Relaxed surfaces of Zn2RuCu (Fm-3m)

Miller indices refer to the conventional cell with roughly a = 5.9 Å. A slab's termination, or an adsorbate's site, needn't be the most stable one. Unless it was free, the lattice is the bulk crystal's, which may come from another functional.

A (110) slab (7 Cu, 7 Ru and 14 Zn atoms), relaxed in r2SCAN:
28
Lattice="4.1751 0 0 0 5.9045 0 0 0 26.9453" pbc="T T F"
Zn 2.088 1.433 7.07
Zn 2.088 4.472 7.07
Ru 0 0 7.341
Cu 0 2.952 7.353
Ru 2.088 2.952 9.157
Cu 2.088 0 9.279
Zn 0 1.467 9.365
Zn 0 4.437 9.365
Zn 2.088 1.499 11.339
Zn 2.088 4.405 11.339
Ru 0 0 11.429
Cu 0 2.952 11.407
Cu 2.088 0 13.473
Zn 0 1.486 13.473
Ru 2.088 2.952 13.473
Zn 0 4.419 13.473
Ru 0 0 15.516
Cu 0 2.952 15.538
Zn 2.088 1.499 15.606
Zn 2.088 4.405 15.606
Zn 0 1.467 17.58
Zn 0 4.437 17.58
Cu 2.088 0 17.666
Ru 2.088 2.952 17.788
Ru 0 0 19.604
Cu 0 2.952 19.592
Zn 2.088 1.433 19.875
Zn 2.088 4.472 19.875

A (111) slab (10 Cu, 10 Ru and 20 Zn atoms), relaxed in r2SCAN:
40
Lattice="4.1751 0 0 0 7.2315 0 0 0 31.4647" pbc="T T F"
Cu 0 2.349 7.596
Zn 2.088 0.991 7.902
Zn 0 4.846 8.117
Ru 2.088 3.432 8.805
Ru 0 0.051 8.984
Zn 2.088 5.916 9.522
Zn 0 2.436 9.951
Cu 2.088 1.126 10.58
Cu 0 4.878 10.649
Zn 2.088 3.571 11.392
Zn 0 0.043 11.502
Ru 2.088 5.999 12.214
Ru 0 2.445 12.418
Zn 2.088 1.174 13.16
Zn 0 4.863 13.188
Cu 0 0.019 14.027
Cu 2.088 3.608 14.022
Zn 2.088 6.021 14.825
Zn 0 2.418 14.93
Ru 2.088 1.205 15.732
Ru 0 4.821 15.732
Zn 0 7.224 16.535
Zn 2.088 3.621 16.64
Cu 0 2.392 17.437
Cu 2.088 6.034 17.443
Zn 2.088 1.237 18.305
Zn 0 4.779 18.277
Ru 0 7.197 19.047
Ru 2.088 3.643 19.251
Zn 0 2.367 19.963
Zn 2.088 6.071 20.073
Cu 0 4.764 20.816
Cu 2.088 1.285 20.885
Zn 0 7.206 21.513
Zn 2.088 3.726 21.943
Ru 0 2.36 22.481
Ru 2.088 6.21 22.66
Zn 0 4.796 23.347
Zn 2.088 1.42 23.563
Cu 0 0.061 23.869

A (331) slab (16 Cu, 16 Ru and 32 Zn atoms), relaxed in r2SCAN:
64
Lattice="8.3502 0 0 2.0875 9.0994 0 0 0 25.2566" pbc="T T F"
Zn 2.011 1.336 7.566
Zn 6.34 1.364 7.601
Cu 4.173 2.647 7.561
Ru 4.182 0.037 8.036
Zn 4.225 7.64 8.092
Zn 8.301 7.635 8.087
Ru 2.082 8.992 8.106
Zn 4.16 4.89 8.641
Cu 2.063 6.296 8.631
Cu 6.283 6.249 8.731
Zn 8.363 4.731 8.785
Ru 2.182 3.378 9.18
Ru 6.169 3.428 9.215
Zn 8.342 2.067 9.391
Zn 4.187 1.859 9.784
Cu 2.036 0.454 9.943
Cu 6.32 0.464 9.97
Zn 6.264 8.206 10.332
Zn 2.092 8.105 10.382
Ru 4.21 6.68 10.51
Ru 8.322 6.686 10.505
Zn 2.084 5.278 10.859
Zn 6.272 5.228 11.03
Cu 8.364 3.822 11.255
Cu 4.163 3.885 11.266
Zn 2.124 2.385 11.552
Zn 6.231 2.429 11.586
Ru 8.347 1.041 11.87
Ru 4.185 0.943 12.088
Zn 4.139 8.59 12.299
Zn 8.391 8.593 12.319
Cu 2.088 7.137 12.643
Cu 6.263 7.231 12.614
Zn 8.31 5.775 12.938
Zn 4.211 5.778 12.958
Ru 2.077 4.326 13.168
Ru 6.266 4.227 13.386
Zn 8.382 2.839 13.671
Zn 4.139 2.883 13.704
Cu 2.1 1.383 13.99
Cu 6.249 1.446 14.002
Zn 8.341 0.04 14.227
Zn 6.266 9.089 14.398
Ru 4.14 7.688 14.747
Ru 8.378 7.681 14.751
Zn 2.086 6.162 14.924
Zn 6.258 6.262 14.875
Cu 4.226 4.814 15.314
Cu 8.293 4.804 15.287
Zn 2.075 3.409 15.473
Zn 6.271 3.201 15.866
Ru 8.444 1.84 16.041
Ru 4.08 1.89 16.076
Zn 6.25 0.537 16.471
Cu 2.067 8.118 16.526
Zn 2.102 0.378 16.616
Cu 6.287 8.071 16.626
Ru 2.081 5.231 17.221
Ru 6.269 5.375 17.151
Zn 4.125 6.727 17.164
Zn 8.399 6.732 17.169
Cu 2.09 2.621 17.696
Zn 4.252 3.932 17.69
Zn 8.273 3.904 17.656

A (210) slab (16 Cu, 16 Ru and 32 Zn atoms), relaxed in r2SCAN:
64
Lattice="5.9045 0 0 0 13.2028 0 0 0 24.9822" pbc="T T F"
Zn 1.428 1.793 7.277
Zn 4.476 1.793 7.277
Ru 0 13.139 8.081
Cu 2.952 13.171 8.072
Cu 0 6.703 8.152
Ru 2.952 6.686 8.155
Zn 1.505 4.638 8.393
Zn 4.399 4.638 8.393
Zn 1.485 11.11 8.363
Zn 4.419 11.11 8.363
Ru 2.952 2.67 9.049
Ru 0 9.211 9.074
Cu 2.952 9.169 9.09
Cu 0 2.656 9.184
Zn 1.488 0.686 9.967
Zn 4.416 0.686 9.967
Zn 1.466 7.323 10.011
Zn 4.439 7.323 10.011
Ru 0 5.226 10.431
Ru 2.952 11.803 10.393
Cu 2.952 5.294 10.508
Cu 0 11.847 10.494
Zn 1.491 3.278 11.099
Zn 4.414 3.278 11.099
Zn 1.463 9.83 11.06
Zn 4.441 9.83 11.06
Ru 0 1.341 11.924
Cu 2.952 1.357 11.913
Cu 0 7.949 11.972
Ru 2.952 7.912 11.98
Zn 1.427 5.932 12.517
Zn 4.478 5.932 12.517
Zn 1.526 12.551 12.465
Zn 4.379 12.551 12.465
Cu 2.952 10.535 13.011
Ru 0 10.572 13.003
Cu 0 3.924 13.07
Ru 2.952 3.94 13.058
Zn 1.462 2.003 13.883
Zn 4.443 2.003 13.883
Zn 1.489 8.654 13.922
Zn 4.416 8.654 13.922
Cu 2.952 6.637 14.488
Cu 0 13.19 14.474
Ru 2.952 0.055 14.551
Ru 0 6.681 14.589
Zn 1.464 4.595 15.015
Zn 4.44 4.595 15.015
Zn 1.487 11.161 14.972
Zn 4.418 11.161 14.972
Cu 2.952 2.625 15.798
Ru 0 2.611 15.933
Cu 0 9.315 15.892
Ru 2.952 9.273 15.909
Zn 1.447 0.644 16.589
Zn 4.457 0.644 16.589
Zn 1.467 7.374 16.619
Zn 4.438 7.374 16.619
Ru 0 11.798 16.827
Cu 2.952 11.781 16.83
Cu 0 5.313 16.91
Ru 2.952 5.345 16.901
Zn 1.524 3.488 17.705
Zn 4.381 3.488 17.705
